Relaxed structures from a DFT study of an adlayer of NH3 on Ni/Si-terminated NiSi(111)

They can include metastable forms and reference structures, such as a clean host or a free molecule. Learned potentials proposed many of the starting structures, and made any amorphous part.

A slab (H3NNi42Si48), relaxed in rev-vdW-DF2 with the first 51 atoms held:
94
Lattice="12.2077 0 0 -3.6401 9.4845 0 0 0 25" pbc="T T F"
Si 10.925 0.632 6
Si 5.643 3.794 6
Si 0.36 6.955 6
Ni 10.224 2.833 6.214
Ni 4.942 5.995 6.214
Ni -0.341 9.156 6.214
Si 5.426 0.475 6.349
Si 0.144 3.637 6.349
Si 7.069 6.798 6.349
Si 1.746 1.488 6.425
Si 8.671 4.65 6.425
Si 3.389 7.811 6.425
Ni 3.874 2.291 6.56
Ni -1.409 5.453 6.56
Ni 5.516 8.614 6.56
Si 8.455 1.331 6.774
Si 3.172 4.492 6.774
Si -2.11 7.654 6.774
Ni 6.365 2.25 7.511
Ni 1.083 5.412 7.511
Ni 8.008 8.573 7.511
Ni -0.119 1.743 7.78
Ni 6.806 4.905 7.78
Ni 1.523 8.066 7.78
Si 9.998 2.662 8.517
Si 4.716 5.824 8.517
Si -0.567 8.985 8.517
Ni 2.372 1.702 8.731
Ni 9.297 4.863 8.731
Ni 4.015 8.025 8.731
Si 6.102 0.357 8.942
Si 4.499 2.505 8.866
Si 0.82 3.518 8.942
Si -0.783 5.667 8.866
Si 7.745 6.68 8.942
Si 6.142 8.828 8.866
Ni 8.229 1.16 9.077
Ni 2.947 4.321 9.077
Ni -2.336 7.483 9.077
Si 0.603 0.2 9.291
Si 7.528 3.361 9.291
Si 2.246 6.522 9.291
Ni 10.721 1.119 10.028
Ni 5.438 4.28 10.028
Ni 0.156 7.441 10.028
Ni 4.236 0.612 10.296
Ni -1.046 3.773 10.296
Ni 5.879 6.934 10.296
Si 2.147 1.531 11.033
Si 9.072 4.692 11.033
Si 3.789 7.854 11.033
Ni 6.724 0.554 11.226
Ni 8.368 6.877 11.228
Ni 1.421 3.731 11.281
Si 8.861 1.337 11.425
Si 3.573 4.499 11.416
Si -0.114 5.552 11.445
Si -1.707 7.677 11.408
Si 5.17 2.364 11.492
Si 6.809 8.687 11.487
Ni 0.377 0.004 11.575
Ni 7.306 3.167 11.579
Ni 2.026 6.331 11.58
Si -0.31 2.212 11.764
Si 6.609 5.384 11.8
Si 1.328 8.551 11.793
Ni 4.494 6.295 12.532
Ni -0.792 9.458 12.543
Ni 9.751 3.126 12.566
Ni -1.993 5.788 12.826
Ni 3.287 2.609 12.864
Ni 4.93 8.933 12.868
Si 6.556 0.298 13.63
Si 8.2 6.599 13.626
Ni 5.706 2.518 13.722
Si 1.268 3.405 13.69
Ni 0.463 5.665 13.671
Ni 7.379 8.83 13.71
Si 0.946 0.033 13.93
Ni -0.504 1.839 13.949
Si 7.834 3.184 13.945
Si 2.596 6.358 13.932
Si 9.504 1.224 14.042
Si 4.223 4.404 14.028
Ni 6.428 5.02 13.999
Si -1.043 7.551 14.018
Ni 1.162 8.171 13.984
Si -1.083 4.086 14.127
Si 5.844 7.224 14.241
Si 4.194 0.891 14.253
N 10.508 4.291 15.985
H 9.583 3.84 16.081
H -1.795 5.291 16.21
H -1.048 3.853 16.646

A slab (H3NNi42Si48), relaxed in rev-vdW-DF2 with the first 51 atoms held:
94
Lattice="12.2077 0 0 -3.6401 9.4845 0 0 0 25" pbc="T T F"
Si 10.925 0.632 6
Si 5.643 3.794 6
Si 0.36 6.955 6
Ni 10.224 2.833 6.214
Ni 4.942 5.995 6.214
Ni -0.341 9.156 6.214
Si 5.426 0.475 6.349
Si 0.144 3.637 6.349
Si 7.069 6.798 6.349
Si 1.746 1.488 6.425
Si 8.671 4.65 6.425
Si 3.389 7.811 6.425
Ni 3.874 2.291 6.56
Ni -1.409 5.453 6.56
Ni 5.516 8.614 6.56
Si 8.455 1.331 6.774
Si 3.172 4.492 6.774
Si -2.11 7.654 6.774
Ni 6.365 2.25 7.511
Ni 1.083 5.412 7.511
Ni 8.008 8.573 7.511
Ni -0.119 1.743 7.78
Ni 6.806 4.905 7.78
Ni 1.523 8.066 7.78
Si 9.998 2.662 8.517
Si 4.716 5.824 8.517
Si -0.567 8.985 8.517
Ni 2.372 1.702 8.731
Ni 9.297 4.863 8.731
Ni 4.015 8.025 8.731
Si 6.102 0.357 8.942
Si 4.499 2.505 8.866
Si 0.82 3.518 8.942
Si -0.783 5.667 8.866
Si 7.745 6.68 8.942
Si 6.142 8.828 8.866
Ni 8.229 1.16 9.077
Ni 2.947 4.321 9.077
Ni -2.336 7.483 9.077
Si 0.603 0.2 9.291
Si 7.528 3.361 9.291
Si 2.246 6.522 9.291
Ni 10.721 1.119 10.028
Ni 5.438 4.28 10.028
Ni 0.156 7.441 10.028
Ni 4.236 0.612 10.296
Ni -1.046 3.773 10.296
Ni 5.879 6.934 10.296
Si 2.147 1.531 11.033
Si 9.072 4.692 11.033
Si 3.789 7.854 11.033
Ni 6.725 0.554 11.228
Ni 1.441 3.715 11.225
Ni 8.346 6.893 11.28
Si 8.858 1.354 11.408
Si 3.578 4.498 11.425
Si -1.709 7.661 11.416
Si 6.811 8.714 11.446
Si 5.166 2.364 11.487
Si -0.113 5.526 11.492
Ni 0.383 0.008 11.58
Ni 7.302 3.165 11.575
Ni 2.024 6.328 11.579
Si -0.315 2.228 11.793
Si 6.615 5.373 11.763
Si 1.326 8.546 11.8
Ni 9.773 3.135 12.543
Ni -0.789 9.456 12.532
Ni 4.468 6.287 12.566
Ni 4.932 8.95 12.826
Ni 3.287 2.611 12.868
Ni -1.996 5.77 12.864
Si 6.557 0.276 13.626
Si 1.274 3.46 13.63
Ni 5.736 2.507 13.71
Ni 0.423 5.68 13.723
Si 8.193 6.566 13.689
Ni 7.388 8.826 13.672
Si 0.953 0.035 13.932
Si 7.871 3.193 13.93
Ni 6.422 4.999 13.948
Si 2.552 6.347 13.945
Si 9.522 1.228 14.018
Ni -0.481 1.848 13.983
Si 4.222 4.385 14.042
Si -1.06 7.565 14.028
Ni 1.145 8.181 13.998
Si 5.843 7.246 14.127
Si 4.201 0.901 14.241
Si -1.089 4.052 14.253
N 5.229 7.443 15.986
H 4.354 6.906 16.11
H 5.039 8.435 16.185
H 5.929 7.091 16.648

A slab (H12N4Ni42Si48), relaxed in rev-vdW-DF2 with the first 51 atoms held:
106
Lattice="12.2077 0 0 -3.6401 9.4845 0 0 0 25" pbc="T T F"
Si 10.925 0.632 6
Si 5.643 3.794 6
Si 0.36 6.955 6
Ni 10.224 2.833 6.214
Ni 4.942 5.995 6.214
Ni -0.341 9.156 6.214
Si 5.426 0.475 6.349
Si 0.144 3.637 6.349
Si 7.069 6.798 6.349
Si 1.746 1.488 6.425
Si 8.671 4.65 6.425
Si 3.389 7.811 6.425
Ni 3.874 2.291 6.56
Ni -1.409 5.453 6.56
Ni 5.516 8.614 6.56
Si 8.455 1.331 6.774
Si 3.172 4.492 6.774
Si -2.11 7.654 6.774
Ni 6.365 2.25 7.511
Ni 1.083 5.412 7.511
Ni 8.008 8.573 7.511
Ni -0.119 1.743 7.78
Ni 6.806 4.905 7.78
Ni 1.523 8.066 7.78
Si 9.998 2.662 8.517
Si 4.716 5.824 8.517
Si -0.567 8.985 8.517
Ni 2.372 1.702 8.731
Ni 9.297 4.863 8.731
Ni 4.015 8.025 8.731
Si 6.102 0.357 8.942
Si 4.499 2.505 8.866
Si 0.82 3.518 8.942
Si -0.783 5.667 8.866
Si 7.745 6.68 8.942
Si 6.142 8.828 8.866
Ni 8.229 1.16 9.077
Ni 2.947 4.321 9.077
Ni -2.336 7.483 9.077
Si 0.603 0.2 9.291
Si 7.528 3.361 9.291
Si 2.246 6.522 9.291
Ni 10.721 1.119 10.028
Ni 5.438 4.28 10.028
Ni 0.156 7.441 10.028
Ni 4.236 0.612 10.296
Ni -1.046 3.773 10.296
Ni 5.879 6.934 10.296
Si 2.147 1.531 11.033
Si 9.072 4.692 11.033
Si 3.789 7.854 11.033
Ni 6.695 0.558 11.302
Ni 1.426 3.732 11.274
Ni 8.35 6.896 11.274
Si 8.85 1.345 11.416
Si 5.166 2.39 11.426
Si 3.581 4.514 11.405
Si -0.114 5.554 11.422
Si -1.709 7.681 11.412
Si 6.812 8.716 11.442
Ni 0.383 0.013 11.597
Ni 7.307 3.174 11.589
Ni 2.026 6.312 11.555
Si -0.3 2.215 11.773
Si 6.628 5.378 11.768
Si 1.317 8.52 11.857
Ni 9.78 3.119 12.539
Ni 4.496 6.289 12.538
Ni -0.81 9.444 12.607
Ni 3.292 2.657 12.813
Ni -1.984 5.755 12.8
Ni 4.943 8.946 12.835
Ni 5.765 2.509 13.643
Si 6.579 0.275 13.695
Si 1.28 3.412 13.674
Ni 0.47 5.652 13.654
Si 8.236 6.59 13.68
Ni 7.387 8.822 13.676
Si 7.894 3.165 13.939
Si 2.591 6.377 13.864
Si 0.931 0.038 13.974
Si 9.536 1.224 14.045
Ni -0.487 1.844 13.976
Si 4.278 4.404 14.047
Ni 6.477 4.993 13.97
Si -1.078 7.495 13.993
Si 4.184 1.008 14.112
Si -1.079 4.074 14.121
Si 5.867 7.221 14.101
Ni 1.127 8.242 14.128
H 2.467 1.123 15.941
N 3.457 1.437 15.92
N 10.409 4.342 15.944
N 5.185 7.43 15.945
H 3.475 2.468 15.971
H 9.475 3.889 15.974
H 4.709 8.344 16.005
H -1.912 5.354 16.104
H 4.509 6.667 16.118
N 1.099 8.007 16.303
H 1.36 7.014 16.36
H 5.948 7.382 16.629
H 3.97 1.052 16.719
H -1.193 3.928 16.659
H 0.168 8.091 16.731
H 1.782 8.547 16.852

A slab (H12N4Ni42Si48), relaxed in rev-vdW-DF2 with the first 51 atoms held:
106
Lattice="12.2077 0 0 -3.6401 9.4845 0 0 0 25" pbc="T T F"
Si 10.925 0.632 6
Si 5.643 3.794 6
Si 0.36 6.955 6
Ni 10.224 2.833 6.214
Ni 4.942 5.995 6.214
Ni -0.341 9.156 6.214
Si 5.426 0.475 6.349
Si 0.144 3.637 6.349
Si 7.069 6.798 6.349
Si 1.746 1.488 6.425
Si 8.671 4.65 6.425
Si 3.389 7.811 6.425
Ni 3.874 2.291 6.56
Ni -1.409 5.453 6.56
Ni 5.516 8.614 6.56
Si 8.455 1.331 6.774
Si 3.172 4.492 6.774
Si -2.11 7.654 6.774
Ni 6.365 2.25 7.511
Ni 1.083 5.412 7.511
Ni 8.008 8.573 7.511
Ni -0.119 1.743 7.78
Ni 6.806 4.905 7.78
Ni 1.523 8.066 7.78
Si 9.998 2.662 8.517
Si 4.716 5.824 8.517
Si -0.567 8.985 8.517
Ni 2.372 1.702 8.731
Ni 9.297 4.863 8.731
Ni 4.015 8.025 8.731
Si 6.102 0.357 8.942
Si 4.499 2.505 8.866
Si 0.82 3.518 8.942
Si -0.783 5.667 8.866
Si 7.745 6.68 8.942
Si 6.142 8.828 8.866
Ni 8.229 1.16 9.077
Ni 2.947 4.321 9.077
Ni -2.336 7.483 9.077
Si 0.603 0.2 9.291
Si 7.528 3.361 9.291
Si 2.246 6.522 9.291
Ni 10.721 1.119 10.028
Ni 5.438 4.28 10.028
Ni 0.156 7.441 10.028
Ni 4.236 0.612 10.296
Ni -1.046 3.773 10.296
Ni 5.879 6.934 10.296
Si 2.147 1.531 11.033
Si 9.072 4.692 11.033
Si 3.789 7.854 11.033
Ni 6.705 0.567 11.283
Ni 1.419 3.729 11.29
Ni 8.333 6.885 11.289
Si 8.851 1.333 11.408
Si 5.172 2.389 11.44
Si 3.571 4.496 11.414
Si -0.135 5.553 11.447
Si -1.721 7.646 11.426
Si 6.811 8.71 11.439
Ni 0.379 0.002 11.585
Ni 7.311 3.166 11.601
Ni 2.017 6.324 11.583
Si -0.303 2.207 11.754
Si 6.617 5.359 11.768
Si 1.346 8.531 11.768
Ni 9.768 3.094 12.546
Ni 4.5 6.268 12.521
Ni -0.782 9.423 12.536
Ni 3.309 2.609 12.827
Ni 4.949 8.932 12.822
Ni -2.014 5.787 12.878
Si 6.59 0.247 13.689
Ni 5.756 2.474 13.673
Si 1.295 3.361 13.696
Ni 0.475 5.615 13.662
Ni 7.393 8.765 13.672
Ni -0.458 1.765 13.935
Si 2.603 6.259 13.913
Si 8.242 6.539 13.915
Si -2.683 9.422 13.915
Si 9.547 1.185 14.032
Si 7.887 3.174 13.967
Ni 6.451 4.972 13.974
Ni 1.215 8.119 13.973
Si 4.22 0.876 14.095
Si -1.056 4.034 14.075
Si 4.265 4.368 14.052
Si 5.827 7.198 14.116
Si -0.977 7.527 14.059
H 3.966 7.727 15.697
H 2.692 1.76 15.847
N 3.498 1.115 15.925
N 4.971 7.55 15.901
N 10.678 3.972 16.009
N 8.604 6.694 16.023
H 9.699 3.637 16.078
H -2.606 6.934 16.147
H 3.179 0.203 16.284
H 5.371 8.401 16.317
H -0.917 3.267 16.438
H 8.049 7.482 16.372
H 4.209 1.518 16.544
H -1.405 4.877 16.48
H 8.342 5.833 16.514
H 5.042 6.752 16.544

A slab (H12N4Ni42Si48), relaxed in rev-vdW-DF2 with the first 51 atoms held:
106
Lattice="12.2077 0 0 -3.6401 9.4845 0 0 0 25" pbc="T T F"
Si 10.925 0.632 6
Si 5.643 3.794 6
Si 0.36 6.955 6
Ni 10.224 2.833 6.214
Ni 4.942 5.995 6.214
Ni -0.341 9.156 6.214
Si 5.426 0.475 6.349
Si 0.144 3.637 6.349
Si 7.069 6.798 6.349
Si 1.746 1.488 6.425
Si 8.671 4.65 6.425
Si 3.389 7.811 6.425
Ni 3.874 2.291 6.56
Ni -1.409 5.453 6.56
Ni 5.516 8.614 6.56
Si 8.455 1.331 6.774
Si 3.172 4.492 6.774
Si -2.11 7.654 6.774
Ni 6.365 2.25 7.511
Ni 1.083 5.412 7.511
Ni 8.008 8.573 7.511
Ni -0.119 1.743 7.78
Ni 6.806 4.905 7.78
Ni 1.523 8.066 7.78
Si 9.998 2.662 8.517
Si 4.716 5.824 8.517
Si -0.567 8.985 8.517
Ni 2.372 1.702 8.731
Ni 9.297 4.863 8.731
Ni 4.015 8.025 8.731
Si 6.102 0.357 8.942
Si 4.499 2.505 8.866
Si 0.82 3.518 8.942
Si -0.783 5.667 8.866
Si 7.745 6.68 8.942
Si 6.142 8.828 8.866
Ni 8.229 1.16 9.077
Ni 2.947 4.321 9.077
Ni -2.336 7.483 9.077
Si 0.603 0.2 9.291
Si 7.528 3.361 9.291
Si 2.246 6.522 9.291
Ni 10.721 1.119 10.028
Ni 5.438 4.28 10.028
Ni 0.156 7.441 10.028
Ni 4.236 0.612 10.296
Ni -1.046 3.773 10.296
Ni 5.879 6.934 10.296
Si 2.147 1.531 11.033
Si 9.072 4.692 11.033
Si 3.789 7.854 11.033
Ni 6.709 0.575 11.266
Ni 1.42 3.729 11.28
Ni 8.34 6.893 11.294
Si 8.857 1.347 11.419
Si 5.16 2.392 11.435
Si 3.569 4.509 11.418
Si -0.124 5.553 11.443
Si -1.727 7.687 11.39
Si 6.805 8.714 11.445
Ni 0.374 0.016 11.578
Ni 7.301 3.17 11.574
Ni 2.014 6.334 11.602
Si -0.313 2.218 11.77
Si 6.615 5.373 11.781
Si 1.349 8.546 11.775
Ni 9.761 3.129 12.547
Ni 4.485 6.282 12.556
Ni -0.825 9.422 12.641
Ni 3.291 2.61 12.828
Ni 4.939 8.945 12.831
Ni -1.984 5.799 12.854
Ni 5.753 2.491 13.649
Si 6.569 0.242 13.667
Si 1.272 3.391 13.674
Ni 0.462 5.63 13.697
Si 8.197 6.551 13.697
Ni 7.401 8.806 13.674
Si 0.917 0.161 13.901
Si 7.864 3.189 13.912
Ni -0.536 1.868 13.962
Si 4.246 4.38 14.043
Ni 6.434 4.996 13.986
Si 2.583 6.317 13.959
Si -0.956 7.474 14.005
Ni 1.196 8.157 13.982
Si 4.229 0.917 14.145
Si 9.5 1.215 14.051
Si -1.112 4.086 14.13
Si 5.839 7.237 14.127
H 2.523 1.382 15.94
H 4.096 7.421 15.898
N 3.559 1.435 15.961
N 10.31 4.068 15.976
H 9.489 4.695 16.023
H -2.522 7.156 16.035
N -1.544 7.485 15.975
N 5.125 7.551 15.951
H 3.833 2.424 16.088
H 9.978 3.094 16.105
H 5.325 8.527 16.215
H -1.517 8.44 16.353
H -0.904 6.884 16.512
H 5.516 6.899 16.638
H 3.941 0.868 16.727
H -1.213 4.291 16.707

A slab (H12N4Ni42Si48), relaxed in rev-vdW-DF2 with the first 51 atoms held:
106
Lattice="12.2077 0 0 -3.6401 9.4845 0 0 0 25" pbc="T T F"
Si 10.925 0.632 6
Si 5.643 3.794 6
Si 0.36 6.955 6
Ni 10.224 2.833 6.214
Ni 4.942 5.995 6.214
Ni -0.341 9.156 6.214
Si 5.426 0.475 6.349
Si 0.144 3.637 6.349
Si 7.069 6.798 6.349
Si 1.746 1.488 6.425
Si 8.671 4.65 6.425
Si 3.389 7.811 6.425
Ni 3.874 2.291 6.56
Ni -1.409 5.453 6.56
Ni 5.516 8.614 6.56
Si 8.455 1.331 6.774
Si 3.172 4.492 6.774
Si -2.11 7.654 6.774
Ni 6.365 2.25 7.511
Ni 1.083 5.412 7.511
Ni 8.008 8.573 7.511
Ni -0.119 1.743 7.78
Ni 6.806 4.905 7.78
Ni 1.523 8.066 7.78
Si 9.998 2.662 8.517
Si 4.716 5.824 8.517
Si -0.567 8.985 8.517
Ni 2.372 1.702 8.731
Ni 9.297 4.863 8.731
Ni 4.015 8.025 8.731
Si 6.102 0.357 8.942
Si 4.499 2.505 8.866
Si 0.82 3.518 8.942
Si -0.783 5.667 8.866
Si 7.745 6.68 8.942
Si 6.142 8.828 8.866
Ni 8.229 1.16 9.077
Ni 2.947 4.321 9.077
Ni -2.336 7.483 9.077
Si 0.603 0.2 9.291
Si 7.528 3.361 9.291
Si 2.246 6.522 9.291
Ni 10.721 1.119 10.028
Ni 5.438 4.28 10.028
Ni 0.156 7.441 10.028
Ni 4.236 0.612 10.296
Ni -1.046 3.773 10.296
Ni 5.879 6.934 10.296
Si 2.147 1.531 11.033
Si 9.072 4.692 11.033
Si 3.789 7.854 11.033
Ni 6.703 0.566 11.291
Ni 1.421 3.732 11.295
Ni 8.345 6.888 11.285
Si 8.853 1.34 11.421
Si 5.166 2.39 11.436
Si 3.575 4.508 11.422
Si -0.123 5.552 11.441
Si -1.713 7.661 11.421
Si 6.805 8.71 11.44
Ni 0.379 0.004 11.582
Ni 7.304 3.168 11.589
Ni 2.02 6.327 11.578
Si -0.305 2.21 11.775
Si 6.618 5.372 11.778
Si 1.337 8.533 11.772
Ni 9.771 3.115 12.548
Ni -0.796 9.435 12.545
Ni 4.498 6.284 12.558
Ni 3.3 2.613 12.826
Ni -1.987 5.78 12.841
Ni 4.943 8.936 12.842
Si 6.568 0.224 13.698
Ni 5.745 2.467 13.665
Si 1.287 3.382 13.703
Ni 0.478 5.629 13.663
Si 8.202 6.555 13.689
Ni 7.393 8.794 13.656
Si 7.868 3.151 13.939
Si 2.602 6.341 13.895
Si -2.694 9.477 13.927
Si 9.543 1.211 14.04
Ni -0.477 1.816 13.974
Si 4.259 4.362 14.04
Ni 6.447 4.977 13.979
Ni 1.161 8.138 13.97
Si 4.202 0.889 14.109
Si -1.074 4.06 14.115
Si -1.028 7.529 14.059
Si 5.841 7.22 14.163
N 3.475 1.115 15.94
H 2.742 1.843 15.89
H 9.429 4.098 15.932
N 10.439 4.335 15.95
N 5.343 7.602 16.012
H 4.993 8.573 16.014
H 3.052 0.224 16.242
H -1.661 5.329 16.194
H 4.613 6.981 16.463
H 4.212 1.4 16.593
H -1.291 3.739 16.633
H 6.197 7.576 16.58
H 3.41 5.106 16.679
H 2.367 6.339 16.922
N 3.265 5.957 17.238
H 3.174 5.69 18.221

A slab (H15N5Ni42Si48), relaxed in rev-vdW-DF2 with the first 51 atoms held:
110
Lattice="12.2077 0 0 -3.6401 9.4845 0 0 0 25" pbc="T T F"
Si 10.925 0.632 6
Si 5.643 3.794 6
Si 0.36 6.955 6
Ni 10.224 2.833 6.214
Ni 4.942 5.995 6.214
Ni -0.341 9.156 6.214
Si 5.426 0.475 6.349
Si 0.144 3.637 6.349
Si 7.069 6.798 6.349
Si 1.746 1.488 6.425
Si 8.671 4.65 6.425
Si 3.389 7.811 6.425
Ni 3.874 2.291 6.56
Ni -1.409 5.453 6.56
Ni 5.516 8.614 6.56
Si 8.455 1.331 6.774
Si 3.172 4.492 6.774
Si -2.11 7.654 6.774
Ni 6.365 2.25 7.511
Ni 1.083 5.412 7.511
Ni 8.008 8.573 7.511
Ni -0.119 1.743 7.78
Ni 6.806 4.905 7.78
Ni 1.523 8.066 7.78
Si 9.998 2.662 8.517
Si 4.716 5.824 8.517
Si -0.567 8.985 8.517
Ni 2.372 1.702 8.731
Ni 9.297 4.863 8.731
Ni 4.015 8.025 8.731
Si 6.102 0.357 8.942
Si 4.499 2.505 8.866
Si 0.82 3.518 8.942
Si -0.783 5.667 8.866
Si 7.745 6.68 8.942
Si 6.142 8.828 8.866
Ni 8.229 1.16 9.077
Ni 2.947 4.321 9.077
Ni -2.336 7.483 9.077
Si 0.603 0.2 9.291
Si 7.528 3.361 9.291
Si 2.246 6.522 9.291
Ni 10.721 1.119 10.028
Ni 5.438 4.28 10.028
Ni 0.156 7.441 10.028
Ni 4.236 0.612 10.296
Ni -1.046 3.773 10.296
Ni 5.879 6.934 10.296
Si 2.147 1.531 11.033
Si 9.072 4.692 11.033
Si 3.789 7.854 11.033
Ni 6.699 0.564 11.287
Ni 1.414 3.723 11.295
Ni 8.355 6.9 11.256
Si 8.854 1.363 11.407
Si 5.171 2.393 11.432
Si 3.577 4.515 11.403
Si -0.114 5.555 11.41
Si -1.697 7.692 11.402
Si 6.817 8.718 11.426
Ni 7.31 3.18 11.601
Ni 2.029 6.317 11.557
Ni -3.256 9.481 11.559
Si 6.636 5.382 11.769
Si -0.325 2.201 11.861
Si 1.327 8.525 11.852
Ni 4.509 6.293 12.526
Ni 9.762 3.13 12.601
Ni -0.805 9.458 12.596
Ni 3.292 2.66 12.813
Ni -1.992 5.803 12.774
Ni 4.943 8.922 12.793
Ni 0.486 5.691 13.632
Si 6.605 0.313 13.679
Ni 5.752 2.538 13.663
Si 1.283 3.456 13.683
Si 8.226 6.616 13.654
Ni 7.385 8.845 13.668
Si 0.921 0.124 13.882
Si 2.618 6.375 13.866
Si 9.472 1.191 13.985
Si 7.872 3.207 13.983
Si 4.271 4.418 14.046
Ni 6.465 5.025 13.977
Si -1.059 7.53 14.013
Si 4.2 0.999 14.096
Ni -0.543 1.96 14.139
Si -1.113 4.203 14.122
Si 5.86 7.243 14.111
Ni 1.165 8.249 14.123
H 3.006 2.275 15.815
N 3.45 1.345 15.911
H 9.328 4.345 15.896
N 10.324 4.649 15.905
H -1.856 5.683 15.949
N 5.14 7.458 15.94
H 4.748 8.409 16.026
H 2.712 0.649 16.116
H 4.386 6.755 16.051
N -0.586 1.743 16.312
N 1.165 8.024 16.304
H 11.897 0.755 16.38
H 1.471 7.045 16.37
H 5.865 7.303 16.648
H 4.152 1.376 16.659
H 10.683 1.818 16.728
H -1.402 4.264 16.724
H 0.231 8.068 16.735
H 1.822 8.6 16.848
H 0.081 2.298 16.866

A slab (H15N5Ni42Si48), relaxed in rev-vdW-DF2 with the first 51 atoms held:
110
Lattice="12.2077 0 0 -3.6401 9.4845 0 0 0 25" pbc="T T F"
Si 10.925 0.632 6
Si 5.643 3.794 6
Si 0.36 6.955 6
Ni 10.224 2.833 6.214
Ni 4.942 5.995 6.214
Ni -0.341 9.156 6.214
Si 5.426 0.475 6.349
Si 0.144 3.637 6.349
Si 7.069 6.798 6.349
Si 1.746 1.488 6.425
Si 8.671 4.65 6.425
Si 3.389 7.811 6.425
Ni 3.874 2.291 6.56
Ni -1.409 5.453 6.56
Ni 5.516 8.614 6.56
Si 8.455 1.331 6.774
Si 3.172 4.492 6.774
Si -2.11 7.654 6.774
Ni 6.365 2.25 7.511
Ni 1.083 5.412 7.511
Ni 8.008 8.573 7.511
Ni -0.119 1.743 7.78
Ni 6.806 4.905 7.78
Ni 1.523 8.066 7.78
Si 9.998 2.662 8.517
Si 4.716 5.824 8.517
Si -0.567 8.985 8.517
Ni 2.372 1.702 8.731
Ni 9.297 4.863 8.731
Ni 4.015 8.025 8.731
Si 6.102 0.357 8.942
Si 4.499 2.505 8.866
Si 0.82 3.518 8.942
Si -0.783 5.667 8.866
Si 7.745 6.68 8.942
Si 6.142 8.828 8.866
Ni 8.229 1.16 9.077
Ni 2.947 4.321 9.077
Ni -2.336 7.483 9.077
Si 0.603 0.2 9.291
Si 7.528 3.361 9.291
Si 2.246 6.522 9.291
Ni 10.721 1.119 10.028
Ni 5.438 4.28 10.028
Ni 0.156 7.441 10.028
Ni 4.236 0.612 10.296
Ni -1.046 3.773 10.296
Ni 5.879 6.934 10.296
Si 2.147 1.531 11.033
Si 9.072 4.692 11.033
Si 3.789 7.854 11.033
Ni 6.696 0.566 11.273
Ni 1.413 3.721 11.3
Ni 8.348 6.893 11.275
Si 8.848 1.341 11.422
Si 5.176 2.389 11.439
Si 3.566 4.498 11.403
Si -0.111 5.551 11.426
Si -1.702 7.668 11.403
Si 6.791 8.718 11.437
Ni -3.264 9.466 11.549
Ni 7.307 3.173 11.597
Ni 2.032 6.331 11.597
Si 6.628 5.373 11.75
Si 1.343 8.526 11.765
Si -0.314 2.193 11.852
Ni 4.493 6.261 12.538
Ni -0.778 9.443 12.52
Ni 9.772 3.111 12.59
Ni 3.31 2.613 12.813
Ni -1.983 5.808 12.809
Ni 4.905 8.93 12.85
Ni 0.493 5.672 13.643
Ni 5.742 2.469 13.681
Si 1.315 3.448 13.691
Si 8.213 6.548 13.672
Ni 7.399 8.799 13.662
Si 0.956 0.009 13.841
Si 6.622 0.255 13.911
Ni 6.457 4.952 13.933
Si 9.533 1.178 14.007
Si 7.864 3.136 13.957
Si 4.256 4.359 14.022
Si 2.625 6.351 13.967
Ni 1.189 8.151 13.973
Si 4.203 0.881 14.107
Ni -0.466 1.901 14.13
Si -1.081 4.152 14.1
Si 5.865 7.212 14.081
Si -1.006 7.563 14.058
H 2.504 1.802 15.651
N 3.318 1.2 15.884
H 9.397 4.28 15.91
N 10.394 4.571 15.907
N 6.96 0.368 16.021
H -1.77 5.6 15.98
H 4.384 6.781 16.05
N 5.361 7.132 16.006
H 7.968 0.55 16.165
H 2.991 0.306 16.279
N -0.505 1.643 16.329
H -0.237 0.651 16.373
H 6.446 1.185 16.369
H 5.974 6.431 16.442
H 3.919 1.699 16.55
H 5.46 8.034 16.491
H 2.998 9.001 16.494
H 10.747 1.701 16.709
H -1.319 4.152 16.701
H 0.139 2.175 16.934
